Relaxed structures: R-3 Mo3Te4(01-12) on C2/m CuAl(001)

2 cells of Mo3Te4(01-12) on 6 of CuAl(001), with [20-2-1] along [010]; the film is strained by +2.2% and −2.7% in the plane and +1.0% along its normal. The learned potential PET-MAD placed the film on the substrate, for up to three pairs of terminations. DFT then relaxed up to 6 Å on each side of the interface, with the rest of the substrate held and the rest of the film rigid, and the same atoms of each slab alone.

The interface (Al90Cu90Mo36Te48), relaxed in r2SCAN+rVV10:
264
Lattice="-12.1865 0 0 4.0622 -11.932 0 0 0 46.08" pbc="T T F"
Cu -8.125 -9.511 6.882
Cu -4.063 -9.511 6.882
Cu -0.001 -9.511 6.882
Cu -6.097 -7.901 6.93
Cu -2.035 -7.901 6.93
Cu 2.027 -7.901 6.93
Cu -10.156 -3.545 6.882
Cu -6.094 -3.545 6.882
Cu -2.032 -3.545 6.882
Cu -8.128 -1.935 6.93
Cu -4.066 -1.935 6.93
Cu -0.004 -1.935 6.93
Al -8.127 -11.751 8.008
Al -4.065 -11.751 8.008
Al -0.003 -11.751 8.008
Al -10.158 -5.785 8.008
Al -6.096 -5.785 8.008
Al -2.034 -5.785 8.008
Al -6.095 -9.921 8.08
Al -2.033 -9.921 8.08
Al 2.029 -9.921 8.08
Al -8.126 -3.955 8.08
Al -4.064 -3.955 8.08
Al -0.002 -3.955 8.08
Al -8.13 -7.672 8.418
Al -4.068 -7.672 8.418
Al -0.006 -7.672 8.418
Al -10.162 -1.706 8.418
Al -6.099 -1.706 8.418
Al -2.037 -1.706 8.418
Cu -6.095 -11.586 9.748
Cu -2.033 -11.586 9.748
Cu 2.03 -11.586 9.748
Cu -8.127 -9.973 9.746
Cu -4.065 -9.973 9.746
Cu -0.002 -9.973 9.746
Cu -8.126 -5.62 9.748
Cu -4.064 -5.62 9.748
Cu -0.001 -5.62 9.748
Cu -10.158 -4.007 9.746
Cu -6.096 -4.007 9.746
Cu -2.033 -4.007 9.746
Al -6.094 -9.228 11.022
Al -2.032 -9.228 11.022
Al 2.03 -9.228 11.022
Cu -8.127 -7.801 11.011
Cu -4.065 -7.801 11.011
Cu -0.003 -7.801 11.011
Al -6.094 -6.374 10.969
Al -2.031 -6.374 10.969
Al 2.031 -6.374 10.969
Al -8.125 -3.262 11.022
Al -4.063 -3.262 11.022
Al -0.001 -3.262 11.022
Cu -10.158 -1.835 11.011
Cu -6.096 -1.835 11.011
Cu -2.034 -1.835 11.011
Al -8.125 -0.408 10.969
Al -4.063 -0.408 10.969
Al 0 -0.408 10.969
Cu -6.093 -11.583 12.276
Cu -2.031 -11.583 12.276
Cu 2.031 -11.583 12.276
Cu -8.124 -9.945 12.343
Cu -4.062 -9.945 12.343
Cu 0 -9.945 12.343
Cu -8.124 -5.617 12.276
Cu -4.062 -5.617 12.276
Cu 0 -5.617 12.276
Cu -10.155 -3.979 12.343
Cu -6.093 -3.979 12.343
Cu -2.031 -3.979 12.343
Al -8.124 -7.863 13.587
Al -4.062 -7.863 13.587
Al 0 -7.863 13.587
Al -10.155 -1.897 13.587
Al -6.093 -1.897 13.587
Al -2.031 -1.897 13.587
Al -8.124 -11.819 13.803
Al -4.062 -11.819 13.803
Al 0 -11.819 13.803
Al -10.155 -5.853 13.803
Al -6.093 -5.853 13.803
Al -2.031 -5.853 13.803
Al -6.093 -9.809 14.018
Al -2.031 -9.809 14.018
Al 2.031 -9.809 14.018
Al -8.124 -3.844 14.018
Al -4.062 -3.844 14.018
Al 0 -3.844 14.018
Cu -6.093 -7.728 15.262
Cu -2.031 -7.728 15.262
Cu 2.031 -7.728 15.262
Cu -8.124 -6.09 15.33
Cu -4.062 -6.09 15.33
Cu 0 -6.09 15.33
Cu -8.124 -1.762 15.262
Cu -4.062 -1.762 15.262
Cu 0 -1.762 15.262
Cu -10.155 -0.124 15.33
Cu -6.093 -0.124 15.33
Cu -2.031 -0.124 15.33
Al -8.124 -11.312 16.634
Al -4.062 -11.312 16.634
Al 0 -11.312 16.634
Cu -6.093 -9.868 16.608
Cu -2.031 -9.868 16.608
Cu 2.031 -9.868 16.608
Al -8.124 -8.424 16.582
Al -4.062 -8.424 16.582
Al 0 -8.424 16.582
Al -10.155 -5.346 16.634
Al -6.093 -5.346 16.634
Al -2.031 -5.346 16.634
Cu -8.124 -3.902 16.608
Cu -4.062 -3.902 16.608
Cu 0 -3.902 16.608
Al -10.155 -2.458 16.582
Al -6.093 -2.458 16.582
Al -2.031 -2.458 16.582
Cu -6.098 -7.662 17.903
Cu -2.025 -7.682 17.921
Cu 2.041 -7.68 17.858
Cu -8.116 -6.064 17.937
Cu 0.001 -6.078 17.94
Cu -8.113 -1.719 17.902
Cu -4.069 -1.728 17.896
Cu -0.007 -1.714 17.889
Cu -10.145 -0.091 17.939
Cu -6.085 -0.102 17.943
Cu -2.048 -0.091 17.923
Cu -4.075 -6.047 17.954
Al -6.075 -9.893 19.135
Al -2.039 -9.921 19.125
Al -0.016 -3.959 19.087
Al 2.035 -9.94 19.193
Al -8.106 -3.975 19.183
Al -4.082 -3.978 19.239
Al 0.051 -7.955 19.435
Al -10.144 -1.994 19.382
Al -6.074 -1.98 19.447
Al -8.138 -7.89 19.469
Al -4.079 -7.879 19.462
Al -2.074 -1.887 19.467
Al -8.11 -11.857 19.552
Al -4.064 -11.899 19.635
Al -0.046 -11.866 19.64
Al -10.154 -5.943 19.605
Al -2.022 -5.916 19.62
Al -6.101 -5.92 19.695
Cu -8.188 -9.805 20.842
Cu -4.037 -9.8 20.816
Cu -2.076 -3.826 20.811
Cu -0.036 -2.26 20.799
Cu -2.018 -8.193 20.882
Cu -10.103 -3.849 20.866
Cu 0.095 -9.784 20.987
Cu -6.12 -8.212 21.011
Cu 2.073 -8.248 21.017
Cu -6.104 -3.844 20.983
Cu -8.113 -2.25 20.986
Cu -4.042 -2.244 21.067
Al -6.208 -10.748 21.749
Al 0.082 -4.881 21.671
Al -1.969 -10.604 21.941
Cu -0.068 -0.11 22.009
Cu -10.072 -6.108 22.111
Cu -2.123 -5.985 22.082
Al -8.117 -4.693 22.066
Al -10.252 -1.495 22.091
Cu -8.058 -0.067 22.122
Cu -3.978 -0.034 22.139
Al -6.06 -1.5 22.229
Al -4.077 -7.497 22.308
Al 0.051 -7.542 22.282
Cu -6.098 -6.084 22.286
Al -1.994 -1.475 22.33
Al 2.149 -10.478 22.426
Al -4.204 -4.394 22.422
Al -8.129 -7.712 22.494
Te -1.36 -3.995 23.757
Te -4.911 -10.242 23.927
Te -2.074 -8.316 24.229
Te -10.011 -2.528 24.434
Mo -3.45 -5.83 24.604
Mo -7.332 -11.792 24.758
Te -8.788 -9.361 24.892
Te -4.759 -3.438 25.319
Mo -0.99 -6.143 25.606
Mo -9.034 -0.306 25.748
Te -5.679 -7.057 25.777
Te -1.597 -1.028 25.767
Mo -6.187 -9.92 26.275
Mo -2.199 -3.899 26.288
Mo -3.066 -7.613 26.691
Mo -11.23 -1.638 26.734
Te -3.542 -10.435 27.244
Te 0.473 -4.468 27.155
Mo -8.225 -11.206 27.298
Te -0.398 -8.197 27.286
Mo -4.207 -5.295 27.317
Te -8.62 -2.337 27.447
Mo -1.703 -5.829 28.136
Mo -5.774 -11.776 28.209
Te -9.416 -6.774 28.698
Te -5.356 -0.819 28.695
Te -6.788 -9.297 28.834
Te -2.73 -3.381 28.864
Te 1.71 -10.648 29.039
Te -6.407 -4.697 29.06
Te -3.769 -7.196 29.284
Te 0.241 -1.184 29.305
Mo 0.709 -8.159 29.879
Mo -7.416 -2.193 29.879
Mo -8.991 -8.778 30.516
Mo -4.929 -2.812 30.516
Te -4.528 -11.782 30.836
Te -0.466 -5.816 30.836
Te -1.437 -9.563 30.926
Te -9.561 -3.598 30.926
Mo 2.184 -6.461 31.344
Mo -5.941 -0.495 31.344
Mo 1.151 -10.2 31.708
Mo -6.973 -4.234 31.708
Te -7.413 -7.102 32.127
Te -3.351 -1.136 32.127
Te -8.387 -10.848 32.215
Te -4.325 -4.882 32.215
Mo 0.141 -7.884 32.54
Mo -7.983 -1.918 32.54
Mo 2.625 -8.509 33.174
Mo -5.499 -2.543 33.174
Te -5.152 -9.457 33.603
Te -1.09 -3.492 33.603
Te -2.215 -7.361 34.006
Te 1.701 -6.01 33.969
Te -10.339 -1.395 34.006
Te -6.423 -0.044 33.969
Te 0.567 -9.874 34.364
Te -7.557 -3.908 34.364
Mo -7.213 -10.827 34.815
Mo -3.151 -4.861 34.815
Mo -4.711 -11.454 35.419
Mo -0.648 -5.488 35.419
Te -8.428 -8.499 35.796
Te -4.366 -2.533 35.796
Te -5.288 -6.3 35.914
Te -1.226 -0.334 35.914
Mo -5.716 -9.152 36.276
Mo -1.653 -3.186 36.276
Mo -2.609 -6.881 36.663
Mo -10.734 -0.915 36.663
Te -3.068 -9.752 37.037
Te 0.994 -3.786 37.037
Te 0.043 -7.392 37.259
Te -8.081 -1.426 37.259
Mo -7.761 -10.608 37.452
Mo -3.699 -4.642 37.452
Mo -5.291 -11.059 38.066
Mo -1.229 -5.093 38.066
Te -6.403 -8.704 38.913
Te -2.34 -2.738 38.913
Te -3.191 -6.547 39.333
Te -11.315 -0.581 39.333
